Relaxed surfaces of Sr3Ca2V3O13 (P-1)

Miller indices refer to the conventional cell with roughly a = 9.9 Å, b = 7.2 Å, c = 9.8 Å, alpha = 90.0°, beta = 120.0°, gamma = 90.0°. A slab's termination, or an adsorbate's site, needn't be the most stable one. Unless it was free, the lattice is the bulk crystal's, which may come from another functional.

A (010) slab (8 Ca, 52 O, 12 Sr and 12 V atoms), relaxed in r2SCAN+U with the first 50 atoms held:
84
Lattice="9.7905 0 0 4.8399 8.5692 0 0 0 30.0247" pbc="T T F"
O 8.915 3.062 9.692
O 12.431 6.443 9.677
O 7.915 7.637 9.743
Sr 9.694 5.745 10.063
Sr 4.878 2.914 10.238
O 6.657 1.022 10.557
O 2.141 2.215 10.623
O 5.657 5.597 10.609
O 9.597 0.062 10.892
Ca 8.527 2.186 11.835
Ca 13.393 6.584 11.83
O 10.85 7.136 11.825
O 10.296 4.085 11.907
Sr 7.07 8.542 11.9
V 6.078 0.273 11.968
V 1.98 3.226 11.978
O 3.395 4.213 12.026
O 8.026 6.008 12.012
V 6.49 5.275 12.058
O 6.564 3.553 12.216
O 4.551 1.01 12.258
O 7.252 0.664 13.133
O 2 2.206 13.334
O 5.538 6.021 13.257
Sr 9.854 5.769 13.671
Sr 4.689 2.934 13.852
O 12.543 6.497 14.189
O 9.005 2.682 14.265
O 7.291 8.039 14.39
O 7.978 5.15 15.306
O 9.992 7.693 15.265
O 6.516 2.695 15.511
V 8.053 3.428 15.465
O 11.148 4.49 15.497
V 12.563 5.477 15.544
Sr 7.473 0.161 15.622
O 4.247 4.618 15.615
V 8.465 8.43 15.554
O 3.692 1.567 15.698
Ca 10.941 2.119 15.693
Ca 6.016 6.517 15.687
O 0.106 0.072 16.631
O 8.886 3.106 16.914
O 12.402 6.488 16.899
O 7.886 7.681 16.965
Sr 9.665 5.789 17.285
Sr 4.849 2.958 17.46
O 6.628 1.066 17.779
O 2.112 2.26 17.845
O 5.628 5.641 17.831
Sr 10.001 5.511 6.597
O 9.239 2.863 7.021
O 12.4 6.452 6.966
O 7.1 8.093 7.244
O 9.911 7.596 7.86
O 8.012 5.133 8.059
O 6.685 2.527 8.176
V 8.123 3.387 8.202
O 11.292 4.357 8.298
O 4.416 4.769 8.336
V 12.663 5.436 8.307
V 8.405 8.405 8.275
Sr 7.365 0.069 8.43
O 3.645 1.501 8.504
Ca 1.153 2.017 8.585
Ca 6.059 6.531 8.609
O 0.065 0.022 9.405
O 9.638 0.111 18.117
Ca 8.484 2.172 18.913
Ca 13.39 6.686 18.937
O 10.898 7.202 19.018
Sr 2.338 0.065 19.092
V 6.138 0.298 19.247
V 1.881 3.267 19.216
O 10.127 3.934 19.187
O 3.251 4.346 19.224
V 6.42 5.316 19.32
O 7.859 6.176 19.347
O 6.531 3.57 19.463
O 4.632 1.107 19.662
O 7.442 0.611 20.278
O 5.304 5.839 20.502
O 2.144 2.251 20.556
Sr 4.542 3.192 20.925

A (010) slab with H added as an adsorbate (8 Ca, 1 H, 52 O, 12 Sr and 12 V atoms, net moment 1 μB), relaxed in r2SCAN+U with the first 25 atoms held:
85
Lattice="9.7905 0 0 4.8399 8.5692 0 0 0 30.0247" pbc="T T F"
Sr 10.001 5.511 6.598
O 9.239 2.863 7.022
O 12.4 6.452 6.968
O 7.1 8.093 7.246
O 9.911 7.596 7.861
O 8.012 5.133 8.06
O 6.685 2.527 8.177
V 8.123 3.387 8.204
O 11.292 4.357 8.299
O 4.416 4.769 8.337
V 12.663 5.436 8.308
V 8.405 8.405 8.277
Sr 7.365 0.069 8.431
O 3.645 1.501 8.505
Ca 1.153 2.017 8.586
Ca 6.059 6.531 8.611
O 0.065 0.022 9.406
O 8.915 3.062 9.693
O 12.431 6.443 9.678
O 7.915 7.637 9.745
Sr 9.694 5.745 10.064
Sr 4.878 2.914 10.239
O 6.657 1.022 10.558
O 2.141 2.215 10.624
O 5.657 5.597 10.61
O 9.6 0.061 10.906
Ca 8.523 2.189 11.802
Ca 13.388 6.585 11.817
O 10.829 7.149 11.829
O 10.328 4.112 11.893
Sr 7.104 8.538 11.913
V 6.079 0.279 11.981
V 1.995 3.236 11.974
O 3.418 4.208 12.009
O 8.026 5.997 12.026
V 6.486 5.268 12.065
O 6.553 3.546 12.212
O 4.559 1.031 12.273
O 7.267 0.659 13.134
O 2.016 2.229 13.344
O 5.539 6.002 13.271
Sr 9.849 5.754 13.69
Sr 4.683 2.951 13.858
O 8.998 2.794 14.165
O 12.507 6.458 14.158
O 7.295 8.041 14.434
O 10.01 7.734 15.206
V 8.064 3.452 15.42
O 7.999 5.174 15.374
O 6.526 2.713 15.497
O 11.137 4.494 15.543
V 12.544 5.482 15.54
Sr 7.458 0.175 15.631
O 4.236 4.633 15.635
V 8.493 8.43 15.571
O 3.697 1.569 15.724
Ca 10.954 2.123 15.66
Ca 6.033 6.495 15.76
O 0.164 0.051 16.562
O 8.934 3.021 16.817
O 12.377 6.534 16.867
O 7.983 7.659 17.014
Sr 4.869 2.989 17.449
Sr 9.7 5.779 17.468
O 6.521 0.998 17.803
O 2.057 2.271 17.857
O 5.655 5.686 17.905
O 9.573 0.117 18.026
Ca 8.417 2.154 18.841
Ca 13.412 6.655 18.913
Sr 2.26 0.072 19.029
V 11.617 3.26 19.232
O 10.053 3.932 19.233
O 3.193 4.332 19.238
O 10.93 7.136 19.153
V 6.107 0.257 19.307
O 6.467 3.479 19.433
V 6.373 5.257 19.466
O 8 6.261 19.558
O 4.587 0.998 19.77
H 8.676 6.002 20.196
O 7.43 0.64 20.284
O 2.096 2.227 20.551
O 5.233 5.778 20.637
Sr 4.492 3.134 20.941

A (010) slab with H added as an adsorbate (8 Ca, 1 H, 52 O, 12 Sr and 12 V atoms, net moment 1 μB), relaxed in r2SCAN+U with the first 25 atoms held:
85
Lattice="9.7905 0 0 4.8399 8.5692 0 0 0 30.0247" pbc="T T F"
Sr 10.001 5.511 6.598
O 9.239 2.863 7.022
O 12.4 6.452 6.968
O 7.1 8.093 7.246
O 9.911 7.596 7.861
O 8.012 5.133 8.06
O 6.685 2.527 8.177
V 8.123 3.387 8.204
O 11.292 4.357 8.299
O 4.416 4.769 8.337
V 12.663 5.436 8.308
V 8.405 8.405 8.277
Sr 7.365 0.069 8.431
O 3.645 1.501 8.505
Ca 1.153 2.017 8.586
Ca 6.059 6.531 8.611
O 0.065 0.022 9.406
O 8.915 3.062 9.693
O 12.431 6.443 9.678
O 7.915 7.637 9.745
Sr 9.694 5.745 10.064
Sr 4.878 2.914 10.239
O 6.657 1.022 10.558
O 2.141 2.215 10.624
O 5.657 5.597 10.61
O 9.603 0.06 10.906
Ca 8.527 2.185 11.798
Ca 13.38 6.594 11.825
O 10.824 7.151 11.832
O 10.326 4.116 11.888
Sr 7.113 8.545 11.909
V 6.082 0.283 11.985
V 1.994 3.242 11.969
O 3.413 4.219 11.997
O 8.023 5.995 12.033
V 6.484 5.264 12.064
O 6.554 3.544 12.206
O 4.568 1.046 12.284
O 7.287 0.644 13.125
O 2.02 2.246 13.346
O 5.528 5.979 13.281
Sr 9.858 5.747 13.694
Sr 4.666 2.987 13.861
O 9.002 2.806 14.148
O 12.504 6.444 14.197
O 7.291 8.041 14.412
O 10.003 7.739 15.178
V 8.059 3.449 15.4
O 7.983 5.174 15.364
O 6.523 2.71 15.471
Sr 7.44 0.177 15.638
O 11.125 4.495 15.573
V 12.528 5.488 15.593
V 8.489 8.432 15.55
O 3.696 1.571 15.701
Ca 10.967 2.119 15.666
O 4.216 4.634 15.686
Ca 6.022 6.508 15.703
O 0.168 0.036 16.499
O 8.933 3.037 16.803
O 12.343 6.553 16.917
O 7.976 7.673 16.996
Sr 4.893 2.899 17.461
Sr 9.599 5.697 17.462
O 6.598 1.03 17.798
O 2.101 2.256 17.864
O 5.652 5.646 17.885
O 9.672 0.083 17.984
Ca 8.508 2.077 18.809
Ca 13.444 6.704 18.913
Sr 2.357 0.075 19.075
V 1.867 3.263 19.228
O 10.092 3.911 19.212
O 3.214 4.363 19.24
O 10.842 6.95 19.278
V 6.159 0.295 19.363
V 6.441 5.294 19.37
O 7.885 6.174 19.439
O 6.563 3.555 19.478
O 4.621 1.131 19.716
H 10.417 6.531 20.036
O 7.644 0.453 20.21
O 5.309 5.776 20.548
O 2.13 2.26 20.572
Sr 4.518 3.211 20.94

A (010) slab with H added as an adsorbate (8 Ca, 1 H, 52 O, 12 Sr and 12 V atoms, net moment 1 μB), relaxed in r2SCAN+U with the first 25 atoms held:
85
Lattice="9.7905 0 0 4.8399 8.5692 0 0 0 30.0247" pbc="T T F"
Sr 10.001 5.511 6.598
O 9.239 2.863 7.022
O 12.4 6.452 6.968
O 7.1 8.093 7.246
O 9.911 7.596 7.861
O 8.012 5.133 8.06
O 6.685 2.527 8.177
V 8.123 3.387 8.204
O 11.292 4.357 8.299
O 4.416 4.769 8.337
V 12.663 5.436 8.308
V 8.405 8.405 8.277
Sr 7.365 0.069 8.431
O 3.645 1.501 8.505
Ca 1.153 2.017 8.586
Ca 6.059 6.531 8.611
O 0.065 0.022 9.406
O 8.915 3.062 9.693
O 12.431 6.443 9.678
O 7.915 7.637 9.745
Sr 9.694 5.745 10.064
Sr 4.878 2.914 10.239
O 6.657 1.022 10.558
O 2.141 2.215 10.624
O 5.657 5.597 10.61
O 9.596 0.06 10.905
Ca 8.529 2.19 11.808
Ca 13.382 6.581 11.818
O 10.825 7.152 11.831
O 10.325 4.11 11.896
Sr 7.1 8.542 11.906
V 6.075 0.282 11.979
V 1.995 3.234 11.978
O 3.42 4.205 12.009
O 8.025 5.997 12.023
V 6.487 5.267 12.062
O 6.561 3.547 12.206
O 4.557 1.036 12.269
O 7.259 0.665 13.136
O 2.009 2.231 13.347
O 5.537 5.994 13.275
Sr 9.842 5.75 13.692
Sr 4.7 2.958 13.858
O 8.992 2.793 14.192
O 12.502 6.455 14.151
O 7.312 8.021 14.404
O 10.002 7.699 15.248
V 8.067 3.457 15.447
O 7.979 5.18 15.371
O 6.536 2.706 15.526
O 11.122 4.505 15.549
V 12.537 5.48 15.537
Sr 7.444 0.166 15.613
O 4.224 4.622 15.631
V 8.485 8.427 15.56
O 3.709 1.564 15.686
Ca 10.974 2.136 15.72
Ca 6.015 6.513 15.703
O 0.128 0.052 16.531
O 8.954 3.074 16.855
O 12.392 6.54 16.858
O 7.938 7.698 17.007
Sr 4.811 2.948 17.459
Sr 9.634 5.812 17.454
O 6.549 0.985 17.819
O 2.094 2.257 17.874
O 5.654 5.64 17.855
O 9.611 0.081 18.013
Ca 8.437 2.085 18.814
Ca 13.421 6.612 18.892
Sr 2.315 0.072 19.113
O 10.956 7.098 19.145
O 3.347 4.297 19.213
V 6.137 0.22 19.314
V 1.906 3.253 19.307
V 6.44 5.278 19.338
O 6.536 3.535 19.448
O 9.912 3.959 19.386
O 7.914 6.11 19.394
O 4.637 0.984 19.782
H 9.651 4.637 20.023
O 7.46 0.605 20.287
O 5.351 5.819 20.524
O 2.187 2.228 20.663
Sr 4.559 3.128 20.957

A (010) slab with H added as an adsorbate (8 Ca, 1 H, 52 O, 12 Sr and 12 V atoms, net moment 1 μB), relaxed in r2SCAN+U with the first 25 atoms held:
85
Lattice="9.7905 0 0 4.8399 8.5692 0 0 0 30.0247" pbc="T T F"
Sr 10.001 5.511 6.598
O 9.239 2.863 7.022
O 12.4 6.452 6.968
O 7.1 8.093 7.246
O 9.911 7.596 7.861
O 8.012 5.133 8.06
O 6.685 2.527 8.177
V 8.123 3.387 8.204
O 11.292 4.357 8.299
O 4.416 4.769 8.337
V 12.663 5.436 8.308
V 8.405 8.405 8.277
Sr 7.365 0.069 8.431
O 3.645 1.501 8.505
Ca 1.153 2.017 8.586
Ca 6.059 6.531 8.611
O 0.065 0.022 9.406
O 8.915 3.062 9.693
O 12.431 6.443 9.678
O 7.915 7.637 9.745
Sr 9.694 5.745 10.064
Sr 4.878 2.914 10.239
O 6.657 1.022 10.558
O 2.141 2.215 10.624
O 5.657 5.597 10.61
O 9.604 0.06 10.906
Ca 8.525 2.183 11.795
Ca 13.379 6.597 11.827
O 10.824 7.15 11.833
O 10.324 4.116 11.885
Sr 7.116 8.545 11.908
V 6.083 0.281 11.986
V 1.991 3.243 11.968
O 3.408 4.222 11.996
O 8.021 5.992 12.033
V 6.482 5.263 12.065
O 6.549 3.543 12.206
O 4.571 1.045 12.288
O 7.293 0.636 13.123
O 2.02 2.247 13.345
O 5.524 5.976 13.281
Sr 9.855 5.745 13.695
Sr 4.654 2.99 13.862
O 8.999 2.807 14.135
O 12.499 6.445 14.212
O 7.304 8.026 14.405
O 10.003 7.728 15.19
V 8.051 3.439 15.388
O 7.977 5.163 15.362
O 6.515 2.703 15.459
Sr 7.438 0.171 15.637
O 11.118 4.493 15.582
V 12.52 5.489 15.609
V 8.489 8.422 15.553
O 3.695 1.562 15.701
Ca 10.968 2.115 15.657
O 4.21 4.635 15.694
Ca 6.017 6.505 15.706
O 0.171 0.031 16.448
O 8.921 3.016 16.791
O 12.334 6.55 16.935
O 7.964 7.66 16.996
Sr 4.886 2.911 17.46
Sr 9.575 5.667 17.456
O 6.559 1.038 17.789
O 9.667 0.073 17.928
O 2.114 2.241 17.862
O 5.656 5.623 17.897
Ca 8.504 2.041 18.789
Ca 13.433 6.721 18.944
Sr 2.369 0.059 19.08
V 1.859 3.246 19.225
O 10.074 3.87 19.204
O 3.193 4.359 19.246
V 6.151 0.257 19.334
O 10.747 6.934 19.276
V 6.427 5.272 19.389
O 6.552 3.532 19.499
O 7.867 6.156 19.467
O 4.64 1.09 19.775
H 10.294 6.546 20.036
O 7.701 0.303 20.105
O 2.132 2.238 20.565
O 5.288 5.754 20.561
Sr 4.498 3.2 20.945

A (010) slab with H added as an adsorbate (8 Ca, 1 H, 52 O, 12 Sr and 12 V atoms, net moment 1 μB), relaxed in r2SCAN+U with the first 25 atoms held:
85
Lattice="9.7905 0 0 4.8399 8.5692 0 0 0 30.0247" pbc="T T F"
Sr 10.001 5.511 6.598
O 9.239 2.863 7.022
O 12.4 6.452 6.968
O 7.1 8.093 7.246
O 9.911 7.596 7.861
O 8.012 5.133 8.06
O 6.685 2.527 8.177
V 8.123 3.387 8.204
O 11.292 4.357 8.299
O 4.416 4.769 8.337
V 12.663 5.436 8.308
V 8.405 8.405 8.277
Sr 7.365 0.069 8.431
O 3.645 1.501 8.505
Ca 1.153 2.017 8.586
Ca 6.059 6.531 8.611
O 0.065 0.022 9.406
O 8.915 3.062 9.693
O 12.431 6.443 9.678
O 7.915 7.637 9.745
Sr 9.694 5.745 10.064
Sr 4.878 2.914 10.239
O 6.657 1.022 10.558
O 2.141 2.215 10.624
O 5.657 5.597 10.61
O 9.601 0.059 10.906
Ca 8.522 2.186 11.795
Ca 13.378 6.586 11.822
O 10.823 7.152 11.831
O 10.337 4.124 11.885
Sr 7.109 8.542 11.91
V 6.081 0.281 11.985
V 1.996 3.24 11.97
O 3.421 4.208 12
O 8.023 5.992 12.032
V 6.483 5.265 12.064
O 6.549 3.544 12.206
O 4.563 1.037 12.278
O 7.277 0.65 13.134
O 2.014 2.237 13.344
O 5.531 5.987 13.279
Sr 9.849 5.746 13.702
Sr 4.674 2.964 13.858
O 8.991 2.847 14.121
O 12.487 6.424 14.159
O 7.289 8.036 14.426
O 10.002 7.744 15.194
V 8.061 3.459 15.396
O 7.98 5.181 15.392
O 6.527 2.71 15.481
Ca 10.962 2.115 15.648
O 11.122 4.482 15.57
V 12.527 5.469 15.555
V 8.485 8.427 15.566
Sr 7.432 0.179 15.656
O 3.695 1.567 15.713
O 4.218 4.618 15.657
Ca 6.011 6.494 15.706
O 0.163 0.024 16.497
O 8.95 3.006 16.774
O 12.364 6.545 16.865
O 7.978 7.675 17.019
Sr 4.894 2.906 17.458
Sr 9.623 5.746 17.56
O 6.631 1.058 17.864
O 2.066 2.222 17.864
O 5.615 5.594 17.884
O 9.636 0.068 17.975
Ca 8.486 2.108 18.764
Ca 13.377 6.676 18.876
Sr 2.304 0.052 19.074
V 11.616 3.237 19.216
O 10.047 3.869 19.199
O 3.167 4.343 19.211
O 10.92 7.09 19.198
V 6.057 0.204 19.338
V 6.379 5.282 19.389
O 6.522 3.544 19.533
O 7.805 6.174 19.452
O 4.589 1.112 19.737
O 7.795 0.436 20.247
O 5.224 5.778 20.55
O 2.096 2.246 20.573
Sr 4.442 3.226 20.925
H 7.803 0.287 21.194

A (010) slab (8 Ca, 52 O, 12 Sr and 12 V atoms), relaxed in r2SCAN+U with the first 25 atoms held:
84
Lattice="9.7905 0 0 4.8399 8.5692 0 0 0 30.0247" pbc="T T F"
Sr 10.001 5.511 6.598
O 9.239 2.863 7.022
O 12.4 6.452 6.968
O 7.1 8.093 7.246
O 9.911 7.596 7.861
O 8.012 5.133 8.06
O 6.685 2.527 8.177
V 8.123 3.387 8.204
O 11.292 4.357 8.299
O 4.416 4.769 8.337
V 12.663 5.436 8.308
V 8.405 8.405 8.277
Sr 7.365 0.069 8.431
O 3.645 1.501 8.505
Ca 1.153 2.017 8.586
Ca 6.059 6.531 8.611
O 0.065 0.022 9.406
O 8.915 3.062 9.693
O 12.431 6.443 9.678
O 7.915 7.637 9.745
Sr 9.694 5.745 10.064
Sr 4.878 2.914 10.239
O 6.657 1.022 10.558
O 2.141 2.215 10.624
O 5.657 5.597 10.61
O 9.601 0.06 10.906
Ca 8.528 2.19 11.801
Ca 13.38 6.585 11.819
O 10.823 7.151 11.83
O 10.329 4.118 11.891
Sr 7.109 8.543 11.91
V 6.081 0.279 11.982
V 1.994 3.239 11.972
O 3.419 4.209 12.001
O 8.024 5.997 12.033
V 6.485 5.267 12.064
O 6.557 3.547 12.206
O 4.564 1.038 12.274
O 7.283 0.652 13.126
O 2.011 2.238 13.345
O 5.533 5.99 13.277
Sr 9.848 5.743 13.708
Sr 4.683 2.963 13.851
O 8.998 2.82 14.162
O 12.487 6.431 14.156
O 7.282 8.042 14.425
O 10.01 7.764 15.162
V 8.062 3.454 15.426
O 7.985 5.177 15.399
O 6.526 2.709 15.491
Sr 7.453 0.172 15.612
O 11.126 4.49 15.585
O 4.223 4.619 15.639
V 12.534 5.475 15.552
V 8.492 8.436 15.553
O 3.694 1.575 15.698
Ca 10.964 2.12 15.677
Ca 6.021 6.505 15.712
O 0.161 0.042 16.558
O 8.934 3.01 16.819
O 12.402 6.552 16.86
O 7.996 7.682 17.006
Sr 4.853 2.944 17.439
Sr 9.639 5.745 17.582
O 6.582 1.033 17.805
O 2.125 2.222 17.869
O 5.598 5.633 17.866
O 9.634 0.088 18.038
Ca 8.488 2.13 18.842
Ca 13.386 6.664 18.903
Sr 2.342 0.037 19.086
O 10.965 7.169 19.124
V 1.88 3.222 19.235
O 10.1 3.857 19.222
O 3.222 4.326 19.229
V 6.151 0.284 19.3
V 6.39 5.285 19.348
O 6.517 3.545 19.444
O 7.834 6.153 19.405
O 4.64 1.052 19.743
O 7.468 0.652 20.29
O 5.272 5.767 20.537
O 2.165 2.216 20.573
Sr 4.535 3.168 20.942
